Relaxed structures from a DFT study of ZrCp(NMe2)3 adsorbed on Ge(100)-(2×1), with one Cl on each dimer atom

They can include metastable forms and reference structures, such as a clean host or a free molecule. Learned potentials proposed many of the starting structures, and made any amorphous part.

A slab (C11Cl8Ge56H39N3Zr), relaxed in r2SCAN+rVV10 with the first 32 atoms held:
118
Lattice="11.3135 0 0 0 11.3135 0 0 0 35" pbc="T T F"
H 3.676 0.848 5.005
H 9.331 0.846 5
H 4.809 1.98 5.005
H 10.467 1.982 5
H 0.846 3.675 5
H 6.505 3.676 5.005
H 1.982 4.811 5
H 7.637 4.809 5.005
H 3.675 6.503 5
H 9.333 6.505 5.005
H 4.811 7.639 5
H 10.465 7.637 5.005
H 0.848 9.333 5.005
H 6.503 9.331 5
H 1.98 10.465 5.005
H 7.639 10.467 5
Ge 2.828 0 5.937
Ge 8.485 0 5.937
Ge 0 2.828 5.937
Ge 5.657 2.828 5.937
Ge 2.828 5.657 5.937
Ge 8.485 5.657 5.937
Ge 0 8.485 5.937
Ge 5.657 8.485 5.937
Ge 1.414 1.414 7.351
Ge 7.071 1.414 7.351
Ge 4.243 4.243 7.351
Ge 9.899 4.243 7.351
Ge 1.414 7.071 7.351
Ge 7.071 7.071 7.351
Ge 4.243 9.899 7.351
Ge 9.899 9.899 7.351
Ge 11.294 0.019 8.757
Ge 2.809 2.848 8.758
Ge 8.505 2.81 8.758
Ge 0.018 5.638 8.756
Ge 5.637 5.676 8.757
Ge 2.849 8.465 8.757
Ge 8.465 8.506 8.758
Ge 5.676 11.294 8.756
Ge 4.244 1.414 10.094
Ge 7.071 4.244 10.095
Ge 9.898 7.071 10.093
Ge 1.415 9.899 10.092
Ge 9.9 1.415 10.242
Ge 1.413 4.244 10.241
Ge 4.243 7.07 10.242
Ge 7.069 9.902 10.242
Ge 2.827 0.001 11.468
Ge 5.661 2.826 11.47
Ge 8.483 5.661 11.471
Ge 0.003 8.482 11.466
Ge 8.484 0.003 11.694
Ge 11.312 2.833 11.694
Ge 2.827 5.657 11.694
Ge 5.657 8.486 11.695
Ge 1.476 1.357 13.008
Ge 7.017 1.482 13.019
Ge 4.306 4.181 13.004
Ge 9.832 4.306 13.01
Ge 7.132 7.015 13.015
Ge 1.353 7.133 13.015
Ge 9.963 9.838 12.999
Ge 4.178 9.959 13.009
Ge 5.137 0.519 14.253
Ge 3.357 2.305 14.257
Ge 7.966 3.359 14.282
Ge 6.173 5.138 14.258
Ge 10.789 6.178 14.262
Ge 9.01 7.972 14.264
Ge 2.302 9.012 14.267
Ge 0.519 10.795 14.252
Cl 11.288 0.017 16.27
Cl 2.853 2.816 16.292
Cl 8.477 2.878 16.323
Cl 11.309 5.614 16.278
Cl 5.594 5.683 16.264
Cl 2.8 8.502 16.301
Cl 8.501 8.552 16.28
Cl 5.651 11.3 16.28
H 8.465 5.928 17.674
H 8.447 0.39 17.882
H 10.84 3.051 18.218
H 6.486 1.94 18.314
H 0.816 1.869 18.465
H 7.463 4.726 18.482
H 1.155 3.607 18.61
C 8.153 5.553 18.66
C 0.412 2.824 18.827
H 10.553 6.694 18.818
C 8.784 0.612 18.905
H 9.874 0.558 18.919
H 7.594 6.37 19.148
N 8.332 1.915 19.345
C 6.888 2.009 19.334
N 9.286 5.124 19.441
H 8.396 11.124 19.554
H 6.551 2.965 19.747
C 10.183 6.217 19.737
H 6.421 1.207 19.928
N 0.087 2.765 20.244
H 11.051 5.864 20.302
H 9.69 7.006 20.33
Zr 9.432 3.3 20.431
H 1.663 1.456 20.729
H 2.048 3.171 20.904
C 1.245 2.428 21.03
H 0.997 2.374 22.088
H 6.821 4.031 22.059
C 7.819 3.715 22.326
H 7.649 1.494 22.376
C 8.253 2.38 22.502
H 8.906 5.651 22.52
C 8.918 4.573 22.579
C 9.624 2.411 22.834
C 10.033 3.769 22.886
H 10.25 1.55 23.012
H 11.028 4.125 23.109

A slab (C11Cl8Ge56H39N3Zr), relaxed in r2SCAN+rVV10 with the first 32 atoms held:
118
Lattice="11.3135 0 0 0 11.3135 0 0 0 35" pbc="T T F"
H 3.676 0.848 5.005
H 9.331 0.846 5
H 4.809 1.98 5.005
H 10.467 1.982 5
H 0.846 3.675 5
H 6.505 3.676 5.005
H 1.982 4.811 5
H 7.637 4.809 5.005
H 3.675 6.503 5
H 9.333 6.505 5.005
H 4.811 7.639 5
H 10.465 7.637 5.005
H 0.848 9.333 5.005
H 6.503 9.331 5
H 1.98 10.465 5.005
H 7.639 10.467 5
Ge 2.828 0 5.937
Ge 8.485 0 5.937
Ge 0 2.828 5.937
Ge 5.657 2.828 5.937
Ge 2.828 5.657 5.937
Ge 8.485 5.657 5.937
Ge 0 8.485 5.937
Ge 5.657 8.485 5.937
Ge 1.414 1.414 7.351
Ge 7.071 1.414 7.351
Ge 4.243 4.243 7.351
Ge 9.899 4.243 7.351
Ge 1.414 7.071 7.351
Ge 7.071 7.071 7.351
Ge 4.243 9.899 7.351
Ge 9.899 9.899 7.351
Ge 11.294 0.019 8.757
Ge 2.811 2.846 8.758
Ge 8.504 2.809 8.757
Ge 0.021 5.636 8.756
Ge 5.638 5.676 8.758
Ge 2.848 8.465 8.757
Ge 8.465 8.504 8.756
Ge 5.676 11.294 8.757
Ge 4.243 1.412 10.098
Ge 7.069 4.241 10.096
Ge 9.9 7.069 10.09
Ge 1.415 9.899 10.093
Ge 9.9 1.415 10.241
Ge 1.417 4.241 10.241
Ge 4.242 7.069 10.243
Ge 7.07 9.898 10.241
Ge 5.654 2.829 11.475
Ge 8.489 5.655 11.467
Ge 11.311 8.485 11.464
Ge 2.831 11.308 11.473
Ge 0.003 2.827 11.693
Ge 2.829 5.654 11.696
Ge 5.657 8.483 11.694
Ge 8.486 11.312 11.69
Ge 1.476 1.35 13.009
Ge 7.013 1.473 13.008
Ge 4.302 4.18 13.023
Ge 9.842 4.303 13.009
Ge 7.135 7.008 13.006
Ge 1.351 7.133 13.002
Ge 9.959 9.838 13.006
Ge 4.182 9.952 13.017
Ge 5.139 0.518 14.257
Ge 3.351 2.295 14.266
Ge 7.971 3.345 14.261
Ge 6.192 5.13 14.257
Ge 10.793 6.181 14.257
Ge 9.008 7.963 14.258
Ge 2.302 8.998 14.266
Ge 0.524 10.786 14.253
Cl 5.655 0.007 16.289
Cl 2.833 2.773 16.305
Cl 8.494 2.833 16.288
Cl 0.013 5.673 16.285
Cl 5.707 5.656 16.291
Cl 2.755 8.476 16.309
Cl 8.489 8.485 16.287
Cl 0 11.306 16.281
H 2.843 5.456 17.546
H 2.94 10.845 17.991
H 0.52 8.277 18.345
H 4.901 9.306 18.33
H 3.883 6.591 18.404
C 3.192 5.756 18.545
H 0.781 4.632 18.702
H 10.575 9.465 18.696
H 10.211 7.726 18.769
H 3.763 4.904 18.952
C 10.973 8.485 18.996
C 2.632 10.616 19.02
H 1.542 10.666 19.063
N 2.092 6.135 19.395
C 4.544 9.221 19.366
N 3.101 9.31 19.437
C 1.195 5.033 19.64
H 3.038 0.1 19.663
H 4.9 8.261 19.753
H 5.034 10.018 19.949
H 1.701 4.192 20.145
H 0.354 5.347 20.265
N 0.04 8.47 20.402
Zr 2.006 7.903 20.493
H 9.809 9.762 21.017
H 9.415 8.042 21.114
C 10.229 8.772 21.248
H 4.663 7.043 21.978
C 3.679 7.353 22.3
H 10.518 8.767 22.298
H 2.574 5.421 22.416
C 2.578 6.494 22.54
H 3.881 9.565 22.476
C 3.27 8.68 22.572
C 1.486 7.29 22.937
C 1.911 8.644 22.951
H 0.495 6.932 23.174
H 1.303 9.499 23.204

A slab (C11Cl8Ge56H39N3Zr), relaxed in r2SCAN+rVV10 with the first 32 atoms held:
118
Lattice="11.3135 0 0 0 11.3135 0 0 0 35" pbc="T T F"
H 3.676 0.848 5.005
H 9.331 0.846 5
H 4.809 1.98 5.005
H 10.467 1.982 5
H 0.846 3.675 5
H 6.505 3.676 5.005
H 1.982 4.811 5
H 7.637 4.809 5.005
H 3.675 6.503 5
H 9.333 6.505 5.005
H 4.811 7.639 5
H 10.465 7.637 5.005
H 0.848 9.333 5.005
H 6.503 9.331 5
H 1.98 10.465 5.005
H 7.639 10.467 5
Ge 2.828 0 5.937
Ge 8.485 0 5.937
Ge 0 2.828 5.937
Ge 5.657 2.828 5.937
Ge 2.828 5.657 5.937
Ge 8.485 5.657 5.937
Ge 0 8.485 5.937
Ge 5.657 8.485 5.937
Ge 1.414 1.414 7.351
Ge 7.071 1.414 7.351
Ge 4.243 4.243 7.351
Ge 9.899 4.243 7.351
Ge 1.414 7.071 7.351
Ge 7.071 7.071 7.351
Ge 4.243 9.899 7.351
Ge 9.899 9.899 7.351
Ge 11.295 0.019 8.759
Ge 2.81 2.847 8.756
Ge 8.503 2.809 8.756
Ge 0.021 5.637 8.757
Ge 5.636 5.678 8.758
Ge 2.847 8.466 8.758
Ge 8.464 8.505 8.755
Ge 5.675 11.295 8.758
Ge 4.24 1.415 10.098
Ge 7.069 4.242 10.093
Ge 9.899 7.072 10.088
Ge 1.416 9.899 10.099
Ge 9.898 1.415 10.241
Ge 1.419 4.243 10.241
Ge 4.24 7.073 10.244
Ge 7.068 9.896 10.24
Ge 5.651 2.834 11.472
Ge 8.487 5.657 11.461
Ge 11.309 8.484 11.468
Ge 2.831 11.312 11.478
Ge 0.003 2.829 11.689
Ge 2.829 5.657 11.699
Ge 5.654 8.486 11.698
Ge 8.481 11.312 11.688
Ge 1.472 1.355 13.012
Ge 7.004 1.472 13
Ge 4.307 4.189 13.025
Ge 9.844 4.306 13
Ge 7.131 7.003 13.002
Ge 1.346 7.13 13.01
Ge 9.955 9.84 13.006
Ge 4.183 9.962 13.028
Ge 7.974 3.34 14.237
Ge 9 7.962 14.247
Ge 5.132 0.535 14.273
Ge 3.343 2.314 14.263
Ge 6.199 5.13 14.274
Ge 10.782 6.181 14.266
Ge 2.291 9.008 14.256
Ge 0.513 10.794 14.261
Cl 8.534 2.768 16.243
Cl 5.654 0.056 16.311
Cl 2.813 2.85 16.285
Cl 5.81 5.624 16.336
Cl 11.247 5.676 16.31
Cl 2.764 8.467 16.287
Cl 8.453 8.479 16.271
Cl -0.001 11.295 16.293
H 5.584 8.62 17.491
H 5.284 3.297 18.008
H 8.739 4.778 18.27
H 4.649 7.425 18.391
C 5.24 8.337 18.496
H 3.672 5.041 18.647
H 7.488 9.727 18.576
H 6.888 3.283 18.744
H 9.396 7.316 18.794
H 4.568 9.135 18.845
C 5.832 3.452 18.947
C 8.823 5.217 19.254
N 6.351 8.143 19.404
N 5.609 4.779 19.475
C 9.171 6.558 19.529
C 7.109 9.366 19.545
C 4.184 5.037 19.621
H 5.485 2.679 19.65
H 6.485 10.173 19.96
H 4.003 6.005 20.1
H 3.701 4.273 20.248
H 7.962 9.231 20.212
Zr 6.738 6.31 20.285
C 8.598 4.559 20.489
H 8.308 3.527 20.617
C 9.141 6.735 20.933
C 8.793 5.496 21.526
H 9.351 7.651 21.466
N 5.825 6.571 22.139
H 5.856 8.663 22.178
H 5.695 4.5 22.445
H 8.684 5.309 22.584
C 5.67 7.82 22.845
C 5.568 5.437 22.995
H 4.651 7.929 23.247
H 4.54 5.454 23.387
H 6.359 7.899 23.703
H 6.242 5.411 23.867

A slab (C11Cl8Ge56H39N3Zr), relaxed in r2SCAN+rVV10 with the first 32 atoms held:
118
Lattice="11.3135 0 0 0 11.3135 0 0 0 35" pbc="T T F"
H 3.676 0.848 5.005
H 9.331 0.846 5
H 4.809 1.98 5.005
H 10.467 1.982 5
H 0.846 3.675 5
H 6.505 3.676 5.005
H 1.982 4.811 5
H 7.637 4.809 5.005
H 3.675 6.503 5
H 9.333 6.505 5.005
H 4.811 7.639 5
H 10.465 7.637 5.005
H 0.848 9.333 5.005
H 6.503 9.331 5
H 1.98 10.465 5.005
H 7.639 10.467 5
Ge 2.828 0 5.937
Ge 8.485 0 5.937
Ge 0 2.828 5.937
Ge 5.657 2.828 5.937
Ge 2.828 5.657 5.937
Ge 8.485 5.657 5.937
Ge 0 8.485 5.937
Ge 5.657 8.485 5.937
Ge 1.414 1.414 7.351
Ge 7.071 1.414 7.351
Ge 4.243 4.243 7.351
Ge 9.899 4.243 7.351
Ge 1.414 7.071 7.351
Ge 7.071 7.071 7.351
Ge 4.243 9.899 7.351
Ge 9.899 9.899 7.351
Ge 11.293 0.02 8.758
Ge 2.809 2.848 8.755
Ge 8.502 2.811 8.758
Ge 0.018 5.638 8.758
Ge 5.639 5.676 8.76
Ge 2.85 8.463 8.755
Ge 8.466 8.503 8.757
Ge 5.677 11.292 8.757
Ge 4.243 1.414 10.09
Ge 7.072 4.244 10.101
Ge 9.895 7.069 10.098
Ge 1.416 9.896 10.088
Ge 9.896 1.416 10.241
Ge 1.416 4.243 10.239
Ge 4.244 7.072 10.245
Ge 7.07 9.894 10.242
Ge 5.654 2.827 11.469
Ge 8.481 5.66 11.483
Ge 0.002 8.485 11.463
Ge 2.831 11.308 11.461
Ge 11.312 2.831 11.689
Ge 2.828 5.657 11.694
Ge 5.66 8.482 11.703
Ge 8.483 11.309 11.691
Ge 1.47 1.345 12.991
Ge 7.006 1.467 13.005
Ge 4.309 4.188 13.01
Ge 9.844 4.305 13.016
Ge 7.125 7.004 13.036
Ge 1.351 7.135 13.006
Ge 9.965 9.837 13.002
Ge 4.181 9.963 13.011
Ge 3.337 2.308 14.232
Ge 7.964 3.341 14.244
Ge 5.125 0.531 14.266
Ge 6.181 5.116 14.293
Ge 10.796 6.184 14.272
Ge 9.008 7.973 14.262
Ge 2.307 9.008 14.258
Ge 0.522 10.792 14.261
Cl 2.743 2.827 16.242
Cl 0.004 0.002 16.285
Cl 5.613 0.06 16.314
Cl 8.477 2.814 16.273
Cl 0.053 5.672 16.29
Cl 2.856 8.477 16.276
Cl 8.472 8.574 16.263
Cl 5.71 5.459 16.373
H 8.654 5.82 17.628
H 3.206 5.96 17.756
H 4.64 2.514 18.291
H 4.896 7.682 18.348
H 9.691 3.823 18.553
H 3.222 4.414 18.606
C 8.336 6.071 18.649
H 7.44 6.69 18.561
C 3.364 5.485 18.734
H 7.169 1.873 18.86
H 9.129 6.691 19.096
C 5.077 2.495 19.279
N 4.677 5.779 19.264
C 4.869 7.218 19.345
N 8.084 4.878 19.433
H 2.572 5.862 19.401
C 9.282 4.08 19.541
C 6.413 2.151 19.579
H 5.8 7.467 19.861
H 4.051 7.695 19.907
H 9.093 3.153 20.084
H 10.074 4.627 20.078
Zr 6.178 4.64 20.183
C 4.423 2.816 20.495
H 3.394 3.125 20.602
C 6.591 2.272 20.977
H 7.505 2.09 21.524
C 5.358 2.678 21.544
N 6.386 5.718 21.942
H 8.473 5.804 22.044
H 4.299 5.781 22.176
H 5.171 2.859 22.592
C 5.211 6.014 22.733
C 7.6 6.014 22.665
H 5.169 7.079 23.004
H 7.639 7.073 22.961
H 7.685 5.423 23.591
H 5.189 5.441 23.675

A slab (C11Cl8Ge56H39N3Zr), relaxed in r2SCAN+rVV10 with the first 32 atoms held:
118
Lattice="11.3135 0 0 0 11.3135 0 0 0 35" pbc="T T F"
H 3.676 0.848 5.005
H 9.331 0.846 5
H 4.809 1.98 5.005
H 10.467 1.982 5
H 0.846 3.675 5
H 6.505 3.676 5.005
H 1.982 4.811 5
H 7.637 4.809 5.005
H 3.675 6.503 5
H 9.333 6.505 5.005
H 4.811 7.639 5
H 10.465 7.637 5.005
H 0.848 9.333 5.005
H 6.503 9.331 5
H 1.98 10.465 5.005
H 7.639 10.467 5
Ge 2.828 0 5.937
Ge 8.485 0 5.937
Ge 0 2.828 5.937
Ge 5.657 2.828 5.937
Ge 2.828 5.657 5.937
Ge 8.485 5.657 5.937
Ge 0 8.485 5.937
Ge 5.657 8.485 5.937
Ge 1.414 1.414 7.351
Ge 7.071 1.414 7.351
Ge 4.243 4.243 7.351
Ge 9.899 4.243 7.351
Ge 1.414 7.071 7.351
Ge 7.071 7.071 7.351
Ge 4.243 9.899 7.351
Ge 9.899 9.899 7.351
Ge 11.286 0.023 8.75
Ge 8.493 2.822 8.761
Ge 2.811 2.851 8.757
Ge 0.016 5.641 8.761
Ge 5.643 5.668 8.762
Ge 2.866 8.445 8.75
Ge 8.463 8.511 8.76
Ge 5.674 11.294 8.757
Ge 1.422 9.887 10.043
Ge 4.248 1.42 10.093
Ge 7.065 4.247 10.127
Ge 9.884 7.068 10.097
Ge 9.888 1.425 10.232
Ge 1.429 4.258 10.244
Ge 7.056 9.895 10.249
Ge 4.259 7.055 10.258
Ge 0.027 8.482 11.424
Ge 2.822 11.292 11.416
Ge 5.649 2.821 11.504
Ge 8.461 5.687 11.507
Ge 8.46 0.021 11.685
Ge 11.31 2.846 11.665
Ge 2.867 5.631 11.733
Ge 5.674 8.458 11.724
Ge 1.475 1.348 12.922
Ge 9.965 9.844 12.918
Ge 9.838 4.314 12.99
Ge 1.374 7.146 12.996
Ge 4.165 9.954 12.97
Ge 6.996 1.482 13.053
Ge 4.344 4.154 13.095
Ge 7.096 6.969 13.12
Ge 10.812 6.194 14.222
Ge 9.05 8.003 14.212
Ge 2.252 9.08 14.226
Ge 0.477 10.834 14.18
Ge 5.119 0.462 14.278
Ge 3.301 2.24 14.264
Ge 8.015 3.345 14.299
Ge 6.155 5.103 14.497
H 3.585 6.318 15.028
H 5.448 7.891 15.4
H 3.589 4.758 15.906
C 3.926 5.791 15.934
Cl 2.275 2.597 16.145
Cl 9.022 2.55 16.055
N 5.389 5.86 16.093
Cl 0.129 5.725 16.247
C 5.769 7.267 16.249
Cl 8.872 8.815 16.225
Cl 5.695 10.883 16.169
Cl 0.004 11.28 16.232
Cl 5.606 2.922 16.426
H 6.84 7.365 16.382
Cl 2.583 8.846 16.357
H 3.455 6.275 16.786
H 7.914 4.845 16.962
H 5.278 7.669 17.137
H 8.676 6.416 17.217
C 8.286 5.533 17.737
H 9.14 5.026 18.21
H 7.282 1.547 18.444
Zr 5.822 4.41 18.482
H 2.006 5.048 18.473
N 7.241 5.864 18.678
H 2.888 3.553 18.788
H 3.176 7.229 18.884
N 4.042 5.303 18.954
H 4.689 1.477 19.113
C 2.79 4.595 19.099
C 6.813 2.151 19.206
H 4.886 7.192 19.338
C 3.937 6.663 19.442
H 8.151 7.588 19.456
C 5.436 2.117 19.56
C 7.734 6.63 19.794
C 7.443 3.126 20
H 8.486 3.405 19.954
H 2.429 4.613 20.14
H 8.532 6.1 20.339
H 3.642 6.69 20.502
H 6.929 6.848 20.499
C 5.228 3.07 20.575
C 6.459 3.715 20.832
H 4.287 3.294 21.053
H 6.624 4.505 21.549

A slab (C11Cl8Ge56H39N3Zr), relaxed in r2SCAN+rVV10 with the first 32 atoms held:
118
Lattice="11.3135 0 0 0 11.3135 0 0 0 35" pbc="T T F"
H 3.676 0.848 5.005
H 9.331 0.846 5
H 4.809 1.98 5.005
H 10.467 1.982 5
H 0.846 3.675 5
H 6.505 3.676 5.005
H 1.982 4.811 5
H 7.637 4.809 5.005
H 3.675 6.503 5
H 9.333 6.505 5.005
H 4.811 7.639 5
H 10.465 7.637 5.005
H 0.848 9.333 5.005
H 6.503 9.331 5
H 1.98 10.465 5.005
H 7.639 10.467 5
Ge 2.828 0 5.937
Ge 8.485 0 5.937
Ge 0 2.828 5.937
Ge 5.657 2.828 5.937
Ge 2.828 5.657 5.937
Ge 8.485 5.657 5.937
Ge 0 8.485 5.937
Ge 5.657 8.485 5.937
Ge 1.414 1.414 7.351
Ge 7.071 1.414 7.351
Ge 4.243 4.243 7.351
Ge 9.899 4.243 7.351
Ge 1.414 7.071 7.351
Ge 7.071 7.071 7.351
Ge 4.243 9.899 7.351
Ge 9.899 9.899 7.351
Ge 11.297 0.018 8.763
Ge 8.506 2.809 8.755
Ge 2.806 2.851 8.757
Ge 0.023 5.635 8.758
Ge 5.636 5.675 8.758
Ge 2.844 8.468 8.758
Ge 8.469 8.501 8.755
Ge 5.673 11.296 8.756
Ge 4.234 1.415 10.092
Ge 7.069 4.237 10.089
Ge 9.905 7.069 10.091
Ge 1.41 9.892 10.105
Ge 9.912 1.431 10.243
Ge 1.421 4.248 10.25
Ge 4.227 7.061 10.239
Ge 7.073 9.898 10.231
Ge 2.823 0.005 11.475
Ge 5.647 2.83 11.464
Ge 8.493 5.645 11.454
Ge 0.012 8.46 11.483
Ge 8.495 0.005 11.669
Ge 0.005 2.851 11.716
Ge 2.811 5.668 11.723
Ge 5.647 8.479 11.667
Ge 1.481 1.363 13.034
Ge 7.019 1.472 12.977
Ge 4.305 4.182 13.021
Ge 9.849 4.346 13.035
Ge 7.125 7.002 12.96
Ge 9.966 9.847 12.978
Ge 4.185 9.95 12.993
Ge 1.301 7.095 13.078
Ge 5.168 0.492 14.233
Ge 7.969 3.338 14.227
Ge 6.2 5.135 14.246
Ge 8.945 8.017 14.218
Ge 2.307 8.999 14.233
Ge 3.402 2.272 14.267
Ge 0.525 10.783 14.252
Ge 10.679 6.21 14.405
H 0.069 3.725 15.655
N 10.783 5.688 16.148
Cl 8.164 8.729 16.114
Cl 8.444 2.693 16.236
Cl 5.632 0.002 16.281
Cl 5.736 5.678 16.283
Cl 2.826 8.487 16.268
Cl 11.312 11.265 16.292
Cl 3.087 2.665 16.366
C 0.236 4.482 16.427
H 1.308 4.687 16.504
H 10.481 7.632 16.919
C 10.983 6.701 17.181
H 11.219 4.058 17.38
H 0.73 6.902 17.359
H 5.048 8.531 17.981
H 6.022 3.301 18.119
H 8.137 4.848 18.098
H 10.547 6.332 18.116
H 7.475 7.61 18.602
Cl 3.022 5.8 18.697
C 5.427 8.367 18.979
C 5.929 3.558 19.181
C 7.956 4.864 19.181
C 6.706 7.88 19.309
H 4.853 3.573 19.412
N 6.545 4.845 19.487
H 8.459 3.986 19.609
H 8.424 5.755 19.597
H 6.374 2.75 19.777
Zr 5.04 6.069 20.057
C 4.709 8.559 20.187
H 3.691 8.913 20.265
C 6.786 7.764 20.719
H 7.633 7.403 21.284
C 5.554 8.2 21.264
N 4.473 5.234 21.834
H 2.865 6.592 21.878
H 5.973 3.804 22.118
H 5.299 8.232 22.312
C 3.34 5.832 22.508
C 5.126 4.238 22.651
H 2.57 5.082 22.736
H 4.434 3.427 22.918
H 3.63 6.313 23.456
H 5.501 4.666 23.594

A slab (C11Cl8Ge56H39N3Zr), relaxed in r2SCAN+rVV10 with the first 32 atoms held:
118
Lattice="11.3135 0 0 0 11.3135 0 0 0 35" pbc="T T F"
H 3.676 0.848 5.005
H 9.331 0.846 5
H 4.809 1.98 5.005
H 10.467 1.982 5
H 0.846 3.675 5
H 6.505 3.676 5.005
H 1.982 4.811 5
H 7.637 4.809 5.005
H 3.675 6.503 5
H 9.333 6.505 5.005
H 4.811 7.639 5
H 10.465 7.637 5.005
H 0.848 9.333 5.005
H 6.503 9.331 5
H 1.98 10.465 5.005
H 7.639 10.467 5
Ge 2.828 0 5.937
Ge 8.485 0 5.937
Ge 0 2.828 5.937
Ge 5.657 2.828 5.937
Ge 2.828 5.657 5.937
Ge 8.485 5.657 5.937
Ge 0 8.485 5.937
Ge 5.657 8.485 5.937
Ge 1.414 1.414 7.351
Ge 7.071 1.414 7.351
Ge 4.243 4.243 7.351
Ge 9.899 4.243 7.351
Ge 1.414 7.071 7.351
Ge 7.071 7.071 7.351
Ge 4.243 9.899 7.351
Ge 9.899 9.899 7.351
Ge 11.294 0.021 8.755
Ge 2.807 2.849 8.755
Ge 8.504 2.814 8.762
Ge 0.012 5.639 8.757
Ge 5.64 5.674 8.758
Ge 2.854 8.464 8.76
Ge 8.465 8.504 8.759
Ge 5.679 11.287 8.753
Ge 4.24 1.405 10.079
Ge 7.073 4.25 10.105
Ge 9.89 7.067 10.099
Ge 1.411 9.896 10.086
Ge 9.9 1.414 10.242
Ge 1.406 4.243 10.236
Ge 4.255 7.071 10.249
Ge 7.073 9.9 10.247
Ge 5.658 2.808 11.45
Ge 2.823 0 11.457
Ge 8.473 5.671 11.497
Ge 11.31 8.487 11.457
Ge 11.307 2.833 11.699
Ge 2.821 5.656 11.681
Ge 5.681 8.475 11.714
Ge 8.496 11.31 11.697
Ge 1.48 1.357 13.008
Ge 7.017 1.479 13.008
Ge 4.306 4.17 12.967
Ge 9.833 4.31 13.022
Ge 1.336 7.124 12.99
Ge 9.946 9.806 13.006
Ge 4.177 9.955 12.988
Ge 7.184 7.051 13.08
Ge 5.142 0.507 14.241
Ge 3.367 2.298 14.249
Ge 6.15 5.146 14.223
Ge 2.299 9.002 14.231
Ge 0.512 10.779 14.223
Ge 7.946 3.369 14.273
Ge 10.768 6.203 14.251
Ge 9.025 8.008 14.408
Cl 0.17 5.629 16.22
Cl 5.273 5.588 16.16
Cl 2.82 2.724 16.3
Cl 8.473 2.852 16.305
Cl 2.86 8.529 16.26
Cl 11.255 11.219 16.27
Cl 5.679 11.269 16.265
C 8.679 8.278 16.357
H 8.071 9.18 16.494
H 7.088 7.104 16.808
N 8.1 7.055 16.83
H 9.665 8.448 16.797
H 2.76 5.202 17.791
H 9.6 6.375 18.125
C 8.538 6.619 18.151
H 4.951 3.831 18.306
H 7.979 5.721 18.417
H 6.657 3.47 18.537
C 2.538 5.403 18.829
H 2.024 7.57 18.798
Cl 5.282 7.904 18.814
H 8.36 7.378 18.924
C 5.694 3.558 19.056
H 5.436 2.56 19.441
C 2.14 6.656 19.361
H 2.872 3.433 19.814
C 2.596 4.473 19.894
N 5.76 4.537 20.126
Zr 4.455 6.118 20.275
H 7.736 4.064 20.705
C 1.964 6.504 20.75
C 6.721 4.12 21.127
C 2.259 5.158 21.085
H 6.606 7.134 21.266
H 1.687 7.286 21.439
H 6.48 3.12 21.518
H 6.742 4.81 21.97
H 2.23 4.724 22.074
N 4.705 6.839 22.154
C 6.066 7.353 22.199
H 6.083 8.444 22.319
H 6.643 6.901 23.017
H 2.985 6.698 23.331
C 3.988 7.117 23.372
H 3.905 8.198 23.552
H 4.503 6.683 24.241
